Relaxed point defects in Nb2CO7 (P-1)

Each is one defect in a periodic cell, named by the atoms that it adds and removes. Nearby atoms may have rearranged, and its site needn't be the most stable one. Unless it was free, the lattice is the bulk crystal's, which may come from another functional.

O in place of one C atom (C7Nb16O57, charge +3, atomic moments summing to 0.8 μB), loosely relaxed in r2SCAN:
80
Lattice="5.8107 -8.3369 0.2018 -7.7791 -0.2078 7.8799 -7.7933 0.1559 -7.8936" pbc="T T T"
Nb -2.937 -6.825 -7.444
O -6.824 -1.283 -6.054
O -3.077 -6.913 -5.644
O -2.937 -3.212 -4.254
Nb -6.819 -1.298 -4.255
O -7.914 -3.092 -4.047
O -5.745 -3.108 -4.042
O -8.821 -0.675 -4.038
O -1.847 -5.141 -3.879
C -2.927 -4.438 -3.918
C -6.834 -3.781 -3.933
O -4.821 -0.713 -3.939
O -0.989 -7.56 -3.746
O -6.845 -5.032 -3.696
Nb -10.701 -1.264 -3.749
O -4.922 -7.527 -3.572
Nb -2.939 -6.926 -3.552
O -4 -5.1 -3.649
Nb -6.87 -6.975 -3.497
Nb 0.916 -6.945 -3.483
O -2.862 -1.748 -2.079
O -6.853 -1.342 -2.087
O -10.634 -1.513 -1.955
O -6.923 -6.937 -1.687
O -2.841 -6.914 -1.687
O 0.808 -6.875 -1.679
O -3.969 -5.256 -0.539
O -2.933 -4.499 -0.406
Nb -2.911 -1.18 -0.359
Nb -6.781 -1.409 -0.298
O -7.796 -3.248 -0.114
O -5.621 -3.196 -0.113
O 1.946 -3.208 -0.118
O -0.226 -3.133 -0.143
O -12.63 -0.845 -0.08
O -4.819 -0.77 -0.119
O -1.028 -0.713 -0.084
C -6.696 -3.894 0.03
C 0.839 -3.838 0.02
O -10.693 -3.309 -0.032
Nb -10.752 -1.371 0.029
O -8.792 -0.821 -0.002
O 2.855 -7.534 0.059
O -4.926 -7.619 0.183
C -10.697 -4.558 0.211
O -8.769 -7.671 0.264
O -1.005 -7.625 0.301
O -11.789 -5.23 0.263
O -1.984 -5.106 0.263
Nb -2.972 -7.164 0.41
Nb -6.884 -7.085 0.444
Nb 0.91 -7.023 0.446
O -9.614 -5.229 0.374
O -6.661 -5.125 0.351
O 0.79 -5.069 0.358
O -2.925 -2.598 1.197
O -6.78 -1.463 1.83
O -2.923 -1.454 1.874
O -10.724 -1.428 1.923
O -6.805 -7.119 2.247
O 1.06 -7.079 2.236
O -3.088 -6.89 2.187
Nb -6.807 -1.464 3.631
O -5.751 -3.288 3.805
O -2.938 -3.342 3.761
Nb -10.696 -1.438 3.812
O -8.8 -0.82 3.85
O -7.917 -3.256 3.881
O -4.798 -0.896 3.898
C -2.933 -4.596 4.044
C -6.839 -3.954 3.951
O -0.968 -7.717 4.092
O -1.85 -5.282 4.074
O -6.847 -5.209 4.179
O -4.924 -7.723 4.331
O -4.009 -5.255 4.275
Nb -2.926 -7.08 4.394
O -6.813 -1.501 5.78
O -2.836 -7.089 6.189
Nb -6.838 -1.564 7.572

O in place of one C atom (C7Nb16O57, charge +1, atomic moments summing to 0.9 μB), loosely relaxed in r2SCAN:
80
Lattice="5.8107 -8.3369 0.2018 -7.7791 -0.2078 7.8799 -7.7933 0.1559 -7.8936" pbc="T T T"
O -4.029 -5.014 -7.604
Nb -2.949 -6.831 -7.43
O -6.826 -1.286 -6.056
O -2.999 -6.871 -5.632
Nb -6.817 -1.288 -4.252
O -2.927 -3.235 -4.241
O -5.747 -3.115 -4.077
O -7.914 -3.091 -4.02
O -8.792 -0.672 -4.015
O -4.823 -0.716 -3.969
C -6.835 -3.781 -3.921
Nb -10.697 -1.25 -3.939
C -2.925 -4.446 -3.848
O -0.966 -7.555 -3.749
O -4.929 -7.532 -3.678
O -1.84 -5.126 -3.715
O -4.007 -5.108 -3.635
O -6.843 -5.024 -3.646
Nb -6.87 -6.986 -3.5
Nb 0.929 -6.96 -3.483
Nb -2.931 -6.934 -3.499
O -2.891 -1.713 -2.076
O -6.831 -1.345 -2.101
O -10.669 -1.478 -2.041
O -2.923 -7.035 -1.704
O -6.873 -6.948 -1.689
O 0.864 -6.883 -1.679
O -2.963 -4.527 -0.407
Nb -6.804 -1.368 -0.304
Nb -2.912 -1.262 -0.303
O -4.048 -5.256 -0.056
O -10.719 -3.297 -0.057
O -7.866 -3.197 -0.12
O -5.695 -3.185 -0.138
O 1.979 -3.187 -0.115
O -0.192 -3.136 -0.138
Nb -10.711 -1.343 -0.124
O -12.616 -0.822 -0.075
O -4.841 -0.755 -0.114
O -1 -0.695 -0.107
O -1.872 -5.235 -0.023
C -6.775 -3.866 0.008
C 0.877 -3.834 0.016
O -8.798 -0.773 -0.044
O -4.927 -7.608 0.224
O 2.857 -7.56 0.169
C -10.721 -4.546 0.195
O -8.755 -7.657 0.253
O -0.991 -7.62 0.286
O -9.636 -5.217 0.337
O -6.775 -5.104 0.313
O 0.849 -5.069 0.334
Nb -6.868 -7.068 0.447
Nb -2.952 -7.049 0.432
Nb 0.926 -7.038 0.452
O -2.913 -2.638 1.082
O -6.8 -1.461 1.835
O -2.915 -1.468 1.917
O -10.698 -1.438 1.886
O -3.013 -6.937 2.232
O -6.81 -7.065 2.255
O 0.984 -7.024 2.258
Nb -6.808 -1.465 3.637
Nb -10.692 -1.463 3.742
O -2.933 -3.365 3.769
O -5.74 -3.29 3.804
O -7.906 -3.272 3.859
O -4.829 -0.882 3.916
O -8.792 -0.843 3.875
C -2.934 -4.611 4.05
C -6.824 -3.962 3.951
O -0.975 -7.722 4.134
O -1.85 -5.295 4.123
O -4.016 -5.275 4.244
O -6.829 -5.209 4.207
O -4.92 -7.733 4.292
Nb -2.937 -7.103 4.402
O -6.8 -1.527 5.778
O -2.877 -7.07 6.2
Nb -6.827 -1.549 7.575

O in place of one C atom (C7Nb16O57, charge -1, atomic moments summing to 0.9 μB), loosely relaxed in r2SCAN:
80
Lattice="5.8107 -8.3369 0.2018 -7.7791 -0.2078 7.8799 -7.7933 0.1559 -7.8936" pbc="T T T"
Nb -2.983 -6.792 -7.432
O -6.867 -1.364 -6.036
O -3.094 -6.815 -5.624
O -2.967 -3.227 -4.19
Nb -6.867 -1.294 -4.237
O -5.798 -3.125 -4.013
O -8.831 -0.672 -4.004
O -4.884 -0.712 -4.005
O -7.962 -3.087 -3.92
O -1.019 -7.554 -3.824
O -1.885 -5.141 -3.764
C -2.963 -4.444 -3.813
C -6.885 -3.785 -3.821
O -4.971 -7.519 -3.604
Nb -6.915 -7.01 -3.526
Nb -2.978 -6.946 -3.474
O -4.036 -5.093 -3.529
O -6.896 -5.014 -3.501
Nb 0.877 -6.996 -3.444
O -2.957 -1.522 -2.055
O -10.777 -1.443 -2.103
O -6.827 -1.251 -2.083
O -7.032 -7.027 -1.724
O -2.816 -6.992 -1.676
O 0.656 -7.024 -1.64
O -3.08 -4.145 -0.483
O -7.814 -3.324 -0.351
O -5.639 -3.235 -0.264
Nb -6.804 -1.47 -0.292
Nb -10.689 -1.28 -0.298
Nb -2.984 -1.075 -0.283
C -6.706 -3.944 -0.158
O -0.043 -3.188 -0.182
C 1.094 -3.797 -0.108
O -8.799 -0.791 -0.117
O -4.907 -0.705 -0.06
O -1.014 -0.677 -0.085
O -10.522 -3.236 -0.015
O -12.632 -0.778 -0.023
O -4.914 -7.547 0.137
O 2.839 -7.449 0.104
O 1.262 -5.022 0.133
O -6.664 -5.162 0.181
O -11.702 -5.118 0.154
O -3.742 -5.119 0.158
C -10.586 -4.489 0.194
O -8.768 -7.641 0.355
O -1.184 -5.824 0.383
O -9.556 -5.219 0.436
O -2.943 -3.105 0.364
Nb -6.817 -7.104 0.479
Nb -2.757 -7.011 0.474
Nb 0.527 -6.866 0.483
O -1.071 -8.048 0.832
O -6.893 -1.889 1.884
O -10.742 -1.384 1.889
O -2.9 -1.255 1.852
O -3.182 -6.984 2.249
O -6.788 -6.959 2.296
O 0.982 -6.838 2.254
Nb -6.864 -1.513 3.647
O -2.973 -3.373 3.671
Nb -10.736 -1.447 3.697
Nb -2.951 -1.398 3.65
O -4.883 -0.89 3.786
O -8.827 -0.857 3.861
O -1.02 -7.756 3.986
O -1.881 -5.299 4.023
C -2.964 -4.612 3.994
O -7.948 -3.3 4.111
O -5.779 -3.298 4.074
C -6.86 -3.973 4.212
O -4.033 -5.265 4.268
O -4.97 -7.719 4.359
Nb -2.965 -7.114 4.363
O -6.855 -5.227 4.449
O -6.83 -1.388 5.785
O -2.788 -7.058 6.161
O -5.659 -3.234 7.609
Nb -6.828 -1.49 7.582

Nb in place of one O atom (C8Nb17O55, charge +1), loosely relaxed in r2SCAN:
80
Lattice="5.8107 -8.3369 0.2018 -7.7791 -0.2078 7.8799 -7.7933 0.1559 -7.8936" pbc="T T T"
Nb -2.994 -6.797 -7.375
O -3.947 -4.909 -7.384
O -6.83 -1.342 -5.991
O -2.732 -6.861 -5.58
Nb -6.839 -1.305 -4.15
O -2.927 -3.201 -3.971
O -7.933 -3.11 -3.96
O -5.762 -3.117 -3.969
O -8.809 -0.688 -3.992
O -4.859 -0.73 -4
C -6.848 -3.784 -3.827
O -4.931 -7.523 -3.719
Nb -6.821 -6.974 -3.687
O -4.012 -5.144 -3.738
C -2.926 -4.454 -3.742
O -0.999 -7.592 -3.619
Nb -2.952 -6.953 -3.478
Nb 0.903 -6.99 -3.511
O -1.852 -5.12 -3.532
O -6.849 -5.018 -3.513
O -6.821 -1.362 -2.068
O -10.772 -1.305 -2.052
O -2.867 -1.281 -2.043
O -2.959 -6.954 -1.662
O 0.903 -6.994 -1.684
O -6.912 -6.882 -1.655
O -0.099 -3.169 -0.3
Nb -6.804 -1.349 -0.261
C 0.995 -3.835 -0.212
O -10.623 -3.285 -0.167
Nb -10.713 -1.305 -0.242
Nb -2.892 -1.278 -0.234
O -7.873 -3.181 -0.088
O -5.705 -3.155 -0.093
O -2.876 -3.248 -0.134
O -12.647 -0.78 0.049
O -4.831 -0.752 -0.029
O -8.789 -0.736 -0.048
O -9.591 -5.265 0.088
O 1.001 -5.08 0.095
C -10.647 -4.516 0.146
C -2.899 -4.495 0.115
C -6.781 -3.836 0.073
O -0.975 -0.698 0.059
O -3.992 -5.169 0.156
O -4.915 -7.579 0.251
O -0.976 -7.618 0.307
O 2.847 -7.54 0.288
O -1.829 -5.185 0.306
Nb -2.94 -6.994 0.416
Nb 0.94 -7.006 0.386
O -6.769 -5.057 0.434
Nb -6.808 -7.029 0.47
O -6.841 -1.508 1.839
O -10.694 -1.518 1.883
O -2.913 -1.487 1.899
O -7.078 -7.099 2.267
O -3.031 -6.92 2.258
O 0.947 -6.834 2.252
Nb -6.833 -1.516 3.634
Nb -10.725 -1.462 3.693
Nb -2.921 -1.434 3.709
O -5.749 -3.317 3.802
O -4.86 -0.868 3.838
O -2.929 -3.378 3.95
O -7.915 -3.314 3.853
O -8.799 -0.855 3.859
O -1.002 -7.714 4.048
C -6.83 -3.995 3.961
O -4.965 -7.705 4.142
O -6.828 -5.233 4.249
C -2.956 -4.619 4.22
Nb -3.005 -7.125 4.252
O -1.876 -5.323 4.296
O -4.047 -5.272 4.365
O -6.81 -1.419 5.771
O -2.985 -7.138 6.246
Nb -1.021 -7.775 6.295
O -5.702 -3.375 7.521
Nb -6.795 -1.553 7.8

Nb in place of one O atom (C8Nb17O55, charge +3, atomic moments summing to 1.7 μB), loosely relaxed in r2SCAN:
80
Lattice="5.8107 -8.3369 0.2018 -7.7791 -0.2078 7.8799 -7.7933 0.1559 -7.8936" pbc="T T T"
Nb -2.936 -6.819 -7.427
O -7.084 -1.41 -6.034
O -3.046 -6.85 -5.583
O -3.023 -3.207 -4.177
Nb -6.88 -1.335 -4.247
O -5.814 -3.154 -4.05
O -4.862 -0.694 -4.114
O -1.015 -7.57 -3.928
C -3.027 -4.407 -3.795
C -6.892 -3.8 -3.781
O -7.968 -3.097 -3.811
O -8.821 -0.679 -3.843
O -4.055 -5.139 -3.666
Nb -2.979 -6.995 -3.562
Nb 0.901 -7.029 -3.589
O -1.888 -5.047 -3.577
O -4.921 -7.535 -3.497
O -6.896 -5.038 -3.459
Nb -6.886 -7 -3.433
O -10.852 -1.473 -2.055
O -2.985 -1.53 -2.055
O -6.705 -1.251 -2.084
O 0.424 -6.889 -1.726
O -2.446 -6.697 -1.704
O -6.955 -7.083 -1.627
Nb -0.916 -5.234 -1.584
O -0.054 -3.263 -0.788
O -7.839 -3.221 -0.26
Nb -10.717 -1.351 -0.27
Nb -6.781 -1.397 -0.297
Nb -2.856 -1.343 -0.261
C -2.607 -4.516 -0.241
O -5.665 -3.197 -0.166
O -8.791 -0.771 -0.197
O -0.948 -0.695 -0.167
C -6.75 -3.883 -0.104
C 0.896 -3.865 -0.128
O -10.734 -3.282 0.041
O -4.798 -0.817 0.047
O 2.882 -7.551 0.071
O -6.739 -5.135 0.133
O 0.684 -5.13 0.061
O -2.635 -3.255 0.058
O -12.617 -0.797 0.144
O -4.905 -7.57 0.157
O -3.604 -5.192 0.197
O 1.893 -3.199 0.232
O -11.813 -5.229 0.258
C -10.729 -4.532 0.254
O -0.958 -7.669 0.449
O -8.727 -7.636 0.396
O -9.647 -5.202 0.446
Nb -2.905 -7.114 0.469
Nb 1.009 -7.147 0.51
Nb -6.802 -7.049 0.491
O -6.951 -1.57 1.866
O -10.563 -1.35 1.906
O -2.771 -1.289 1.889
O -3.025 -7.043 2.253
O 1.121 -6.892 2.27
O -6.765 -6.76 2.34
O -3.024 -3.379 3.692
Nb -6.853 -1.456 3.651
Nb -10.675 -1.421 3.698
Nb -2.954 -1.43 3.678
O -5.857 -3.368 3.82
O -4.852 -0.868 3.757
O -1.898 -5.283 4.045
C -2.996 -4.615 4.008
O -8.79 -0.799 3.995
O -0.971 -7.702 4.104
C -6.931 -3.918 4.217
O -7.987 -3.182 4.194
O -4.058 -5.293 4.267
O -4.97 -7.7 4.402
Nb -2.935 -7.076 4.443
O -7.002 -5.112 4.741
O -6.569 -1.423 5.839
O -2.787 -7.018 6.244
Nb -6.771 -1.48 7.613

Nb in place of one O atom (C8Nb17O55, charge +5), loosely relaxed in r2SCAN:
80
Lattice="5.8107 -8.3369 0.2018 -7.7791 -0.2078 7.8799 -7.7933 0.1559 -7.8936" pbc="T T T"
O -4.192 -5.059 -7.551
Nb -2.931 -6.773 -7.495
O -6.682 -1.015 -5.956
O -2.729 -6.743 -5.599
O -7.832 -3.072 -4.234
Nb -6.746 -1.263 -4.179
C -6.763 -3.75 -4.012
O -5.678 -3.057 -3.998
O -8.748 -0.629 -4.05
O -2.838 -3.168 -3.884
O -4.774 -0.646 -3.909
O -3.978 -5.089 -3.757
O -6.779 -5.004 -3.775
O -4.897 -7.493 -3.71
Nb -2.997 -6.968 -3.707
C -2.926 -4.388 -3.641
Nb -6.827 -6.932 -3.501
O -0.927 -7.376 -3.368
O -1.841 -5.087 -3.326
O -6.888 -1.367 -2.044
O -2.855 -1.376 -1.973
O -10.556 -1.281 -2.009
O -6.717 -6.766 -1.652
O -2.821 -6.818 -1.687
O 0.829 -6.677 -1.687
Nb -0.996 -6.008 -1.552
O -0.352 -4.025 -1.404
C 0.278 -4.113 -0.287
Nb -6.846 -1.364 -0.256
Nb -2.823 -1.395 -0.183
Nb -10.671 -1.328 -0.221
O -11.045 -3.268 -0.118
O -5.774 -3.174 -0.062
O -12.613 -0.778 -0.117
O -4.835 -0.746 -0.073
O -1.002 -7.446 -0.01
O -2.611 -3.426 -0.049
O -8.739 -7.53 0.132
C -2.858 -4.658 0.074
C -10.943 -4.502 0.14
O -7.944 -3.129 0.066
O -0.929 -0.781 0.054
O -8.775 -0.692 0.065
O -9.808 -5.116 0.183
C -6.863 -3.817 0.153
O -4.94 -7.564 0.348
O 2.95 -7.626 0.296
Nb -6.84 -6.984 0.301
O 0.116 -5.265 0.307
O 0.951 -3.205 0.258
O -3.967 -5.125 0.429
Nb 1.099 -7.149 0.495
Nb -3.007 -6.991 0.541
O -6.87 -5.055 0.488
O -10.668 -1.502 1.932
O -2.957 -1.512 1.922
O -6.7 -1.226 1.874
O -6.948 -7.116 2.244
O 0.968 -7.06 2.272
O -2.751 -6.894 2.309
O -7.826 -3.287 3.634
Nb -6.745 -1.455 3.66
Nb -10.606 -1.427 3.726
Nb -2.901 -1.443 3.736
C -6.742 -3.944 3.833
O -5.659 -3.254 3.796
O -8.714 -0.815 3.902
O -2.825 -3.354 4.016
O -4.783 -0.84 4.003
Nb -6.686 -7.167 4.086
O -6.737 -5.196 4.106
O -4.831 -7.657 4.185
O -0.897 -7.705 4.312
O -3.916 -5.286 4.294
C -2.827 -4.602 4.257
Nb -2.844 -7.083 4.449
O -1.747 -5.275 4.437
O -6.814 -1.644 5.863
O -2.97 -7.177 6.272
Nb -6.745 -1.424 7.637

Nb in place of one O atom (C8Nb17O55, charge +2, atomic moments summing to 0.9 μB), loosely relaxed in r2SCAN:
80
Lattice="5.8107 -8.3369 0.2018 -7.7791 -0.2078 7.8799 -7.7933 0.1559 -7.8936" pbc="T T T"
Nb -2.959 -6.819 -7.467
O -7.054 -1.431 -6.027
O -3.051 -6.809 -5.603
O -3.015 -3.22 -4.178
Nb -6.862 -1.336 -4.236
O -4.852 -0.705 -4.098
O -1.002 -7.575 -3.969
O -5.796 -3.154 -4.035
O -8.81 -0.683 -3.86
C -3.011 -4.414 -3.778
C -6.877 -3.799 -3.774
O -7.956 -3.102 -3.825
Nb -2.972 -6.999 -3.601
Nb 0.895 -7.029 -3.574
O -4.043 -5.142 -3.635
O -1.87 -5.051 -3.59
O -4.921 -7.528 -3.517
Nb -6.888 -6.998 -3.435
O -6.879 -5.03 -3.435
O -6.717 -1.259 -2.09
O -2.94 -1.546 -2.048
O -10.829 -1.431 -2.033
O -2.418 -6.772 -1.756
O 0.439 -6.959 -1.722
O -6.959 -7.09 -1.637
Nb -0.981 -5.248 -1.516
O -0.075 -3.263 -0.724
C -2.692 -4.568 -0.376
O -7.886 -3.198 -0.255
Nb -6.787 -1.375 -0.297
C 0.933 -3.86 -0.155
O -5.709 -3.195 -0.159
Nb -2.862 -1.415 -0.23
Nb -10.681 -1.304 -0.239
O -8.779 -0.706 -0.164
O -3.772 -5.241 -0.097
C -6.801 -3.868 -0.105
O -0.956 -0.714 -0.127
O 0.782 -5.137 -0.024
O -10.726 -3.264 0.027
O 2.879 -7.57 0.091
O -6.801 -5.123 0.12
O -2.7 -3.313 0.093
O -4.781 -0.839 0.051
O -4.919 -7.542 0.201
O -11.818 -5.217 0.212
C -10.733 -4.518 0.222
O 1.93 -3.174 0.173
O -12.612 -0.779 0.154
O -8.745 -7.638 0.392
Nb -2.872 -6.985 0.445
O -9.659 -5.201 0.415
O -0.927 -7.728 0.498
Nb 1.002 -7.148 0.505
Nb -6.803 -7.035 0.496
O -6.943 -1.617 1.882
O -10.571 -1.373 1.924
O -2.776 -1.3 1.911
O -2.974 -6.893 2.251
O 1.112 -6.857 2.272
O -6.761 -6.733 2.348
Nb -6.842 -1.464 3.661
Nb -10.676 -1.435 3.724
Nb -2.948 -1.424 3.707
O -3.012 -3.373 3.758
O -4.85 -0.87 3.767
O -5.85 -3.376 3.867
O -8.783 -0.802 3.955
O -0.973 -7.705 4.083
C -2.982 -4.607 4.082
O -1.883 -5.263 4.162
O -7.983 -3.191 4.209
O -4.051 -5.287 4.297
C -6.929 -3.928 4.251
O -4.962 -7.702 4.372
Nb -2.935 -7.083 4.41
O -6.993 -5.124 4.767
O -6.591 -1.422 5.842
O -2.796 -7.054 6.221
Nb -6.772 -1.471 7.626

Nb in place of one O atom (C8Nb17O55, charge +4, atomic moments summing to 0.9 μB), loosely relaxed in r2SCAN:
80
Lattice="5.8107 -8.3369 0.2018 -7.7791 -0.2078 7.8799 -7.7933 0.1559 -7.8936" pbc="T T T"
Nb -2.922 -6.786 -7.476
O -4.145 -5.036 -7.541
O -6.709 -1.03 -5.963
O -2.733 -6.734 -5.594
O -7.855 -3.065 -4.21
Nb -6.769 -1.247 -4.185
O -8.781 -0.635 -4.057
C -6.784 -3.742 -3.997
O -5.697 -3.049 -4.005
O -2.862 -3.163 -3.864
O -4.795 -0.638 -3.885
O -3.992 -5.092 -3.787
O -4.921 -7.488 -3.723
Nb -3.013 -6.979 -3.689
O -6.797 -4.993 -3.745
Nb 1.041 -6.935 -3.607
C -2.944 -4.391 -3.642
O -0.964 -7.44 -3.389
Nb -6.847 -6.922 -3.432
O -1.865 -5.089 -3.313
O -6.901 -1.411 -2.043
O -10.587 -1.266 -2.024
O -2.859 -1.296 -1.999
O -2.899 -6.836 -1.685
O 0.867 -6.604 -1.671
O -6.744 -6.813 -1.624
Nb -1.136 -5.931 -1.433
O -0.192 -4.011 -1.449
C 0.353 -4.108 -0.307
Nb -6.811 -1.399 -0.256
C -2.686 -4.611 -0.203
O -10.957 -3.283 -0.164
Nb -2.827 -1.375 -0.207
Nb -10.684 -1.337 -0.235
O -2.538 -3.336 -0.124
O -5.697 -3.188 -0.069
O -12.625 -0.805 -0.096
O -4.821 -0.752 -0.089
O -1.002 -7.518 0.014
O -8.742 -7.545 0.142
C -10.88 -4.514 0.129
O -7.867 -3.183 0.094
O -8.778 -0.768 0.061
O -0.931 -0.765 0.054
O -9.757 -5.142 0.177
C -6.771 -3.851 0.168
O 2.938 -7.596 0.326
O 0.083 -5.232 0.342
O -3.726 -5.131 0.303
O 1.04 -3.217 0.267
O -4.924 -7.581 0.376
Nb 1.067 -7.137 0.5
Nb -6.842 -7.024 0.453
O -6.754 -5.081 0.515
Nb -2.982 -7.08 0.553
O -10.708 -1.517 1.925
O -2.976 -1.492 1.907
O -6.705 -1.231 1.871
O -6.983 -7.149 2.29
O 0.93 -7.058 2.268
O -2.766 -6.891 2.319
O -7.855 -3.269 3.6
Nb -10.64 -1.415 3.72
Nb -6.773 -1.435 3.66
Nb -2.938 -1.428 3.716
C -6.774 -3.934 3.793
O -5.691 -3.239 3.8
O -8.746 -0.802 3.882
O -6.768 -5.195 3.998
O -2.86 -3.343 4.006
O -4.812 -0.836 4.006
O -4.869 -7.648 4.185
O -0.932 -7.697 4.321
O -3.948 -5.275 4.298
C -2.86 -4.59 4.254
O -1.781 -5.261 4.442
Nb -2.875 -7.075 4.455
O -6.834 -1.633 5.856
O -2.996 -7.163 6.277
Nb -6.756 -1.435 7.634

C in place of one O atom (C9Nb16O55, charge +2), loosely relaxed in r2SCAN:
80
Lattice="5.8107 -8.3369 0.2018 -7.7791 -0.2078 7.8799 -7.7933 0.1559 -7.8936" pbc="T T T"
Nb -2.961 -6.856 -7.606
O -4.069 -5.058 -7.419
O -6.901 -1.295 -5.993
O -3.119 -7.06 -5.666
O -1.851 -5.081 -4.347
O -2.91 -3.124 -4.197
Nb -6.782 -1.277 -4.193
C -2.898 -4.391 -4.09
O -7.869 -3.089 -3.955
O -5.702 -3.094 -4.027
O -4.809 -0.656 -4.036
Nb -2.897 -6.899 -3.873
C -6.783 -3.769 -3.86
O -8.748 -0.63 -3.853
O -0.963 -7.502 -3.745
O -3.938 -5.065 -3.718
O -6.777 -5.014 -3.575
O -4.841 -7.487 -3.507
Nb -6.806 -6.975 -3.436
Nb 0.966 -6.932 -3.444
O -2.966 -1.394 -2.05
O -6.729 -1.339 -2.053
O -10.774 -1.521 -2.047
O -2.338 -6.112 -1.901
O -6.886 -6.996 -1.634
O 0.867 -6.983 -1.642
C -2.39 -5.675 -0.756
Nb -6.816 -1.429 -0.259
Nb -2.937 -1.289 -0.253
C -3.134 -4.534 -0.152
Nb -10.759 -1.412 -0.249
O -8.805 -0.812 -0.152
O -5.762 -3.262 -0.097
O -2.993 -3.312 -0.121
O -7.931 -3.223 -0.132
O -0.243 -3.173 -0.139
O -1.011 -0.72 -0.139
C -6.862 -3.923 0.015
C 0.81 -3.891 0.041
O 1.926 -3.261 -0.027
O -12.643 -0.867 0.049
O -4.844 -0.833 0.053
O -4.913 -7.635 0.174
O 2.845 -7.577 0.168
O -10.775 -3.325 0.154
O -8.785 -7.683 0.326
O -1.01 -7.677 0.33
O -6.879 -5.161 0.288
O 0.728 -5.136 0.302
C -10.766 -4.574 0.381
Nb -6.87 -7.124 0.496
Nb 0.91 -7.103 0.507
O -9.675 -5.251 0.489
O -3.999 -5.243 0.47
Nb -2.994 -7.21 0.636
O -6.898 -1.475 1.895
O -2.77 -1.399 1.898
O -10.553 -1.275 1.89
O -6.774 -7.007 2.292
O 1.023 -7.003 2.303
O -2.791 -6.888 2.378
Nb -10.66 -1.37 3.689
Nb -6.784 -1.439 3.695
Nb -2.863 -1.397 3.71
O -2.87 -3.357 3.785
O -5.74 -3.288 3.826
O -4.778 -0.848 3.849
O -7.898 -3.223 4.047
O -8.747 -0.785 3.99
C -2.876 -4.58 4.134
C -6.826 -3.929 4.069
O -0.931 -7.701 4.224
O -3.966 -5.26 4.222
O -4.873 -7.635 4.276
Nb -2.895 -7.076 4.409
O -1.802 -5.251 4.352
O -6.846 -5.174 4.362
O -6.716 -1.523 5.849
O -2.89 -6.962 6.268
Nb -6.834 -1.599 7.64

C in place of one O atom (C9Nb16O55, charge +4), loosely relaxed in r2SCAN:
80
Lattice="5.8107 -8.3369 0.2018 -7.7791 -0.2078 7.8799 -7.7933 0.1559 -7.8936" pbc="T T T"
Nb -6.823 -1.241 -7.827
Nb -2.973 -6.894 -7.487
O -6.904 -1.288 -5.954
O -2.963 -6.914 -5.663
O -2.952 -3.183 -4.106
Nb -6.883 -1.286 -3.991
O -4.901 -0.668 -4.025
C -2.967 -4.432 -3.881
O -5.799 -3.101 -3.863
O -8.854 -0.65 -3.934
O -4.064 -5.113 -3.822
O -7.962 -3.092 -3.786
O -1.041 -7.552 -3.729
Nb 0.867 -6.935 -3.736
O -1.896 -5.129 -3.733
C -6.877 -3.779 -3.679
O -5.019 -7.479 -3.568
Nb -3.017 -6.914 -3.6
O -6.878 -5.022 -3.35
O -10.789 -1.409 -1.982
O -2.975 -1.431 -2.006
O -6.813 -1.246 -2.006
O 0.755 -6.965 -1.745
O -2.908 -6.891 -1.694
O -7.71 -7.124 -1.549
O -0.008 -3.184 -0.37
C 1.094 -3.844 -0.18
O -7.793 -3.265 -0.205
O -5.623 -3.145 -0.172
Nb -10.701 -1.409 -0.187
Nb -6.797 -1.396 -0.162
Nb -2.913 -1.353 -0.202
O -11.611 -5.266 -0.113
C -6.672 -3.889 -0.138
O -6.601 -5.156 -0.02
O -10.478 -3.35 0.046
O -8.808 -0.766 -0.027
O -4.84 -0.762 0.032
O -0.99 -0.758 0.008
O -4.959 -7.564 0.126
O 2.868 -7.556 0.092
Nb 0.938 -7.04 0.095
O 1.112 -5.07 0.116
C -10.512 -4.623 0.123
O -2.761 -3.271 0.113
O -12.679 -0.763 0.058
Nb -2.902 -7.017 0.221
Nb -6.795 -7.07 0.312
O -3.911 -5.178 0.291
C -2.801 -4.529 0.272
O -0.977 -7.662 0.39
O -1.744 -5.257 0.388
O -9.506 -5.359 0.458
O -6.907 -1.665 1.917
O -10.73 -1.365 1.931
O -2.933 -1.351 1.952
O -3.164 -7.01 2.227
O -7.065 -6.946 2.167
O 1.04 -6.808 2.193
Nb -6.861 -1.469 3.708
Nb -10.737 -1.433 3.741
Nb -2.985 -1.408 3.755
O -1.014 -7.719 3.885
O -2.971 -3.366 3.924
O -8.83 -0.809 3.948
O -4.903 -0.821 3.868
Nb -2.982 -7.081 4.04
Nb 0.885 -7.069 3.959
O -1.848 -5.302 4.002
O -5.758 -3.23 4.107
C -2.912 -4.604 4.2
C -6.841 -3.913 4.237
O -4.994 -7.644 4.252
O -6.843 -5.188 4.3
O -7.921 -3.212 4.276
O -3.931 -5.295 4.607
O -6.839 -0.94 5.941
O -2.231 -7.317 6.238
C -1.082 -7.97 6.538
O -5.623 -3.314 7.662
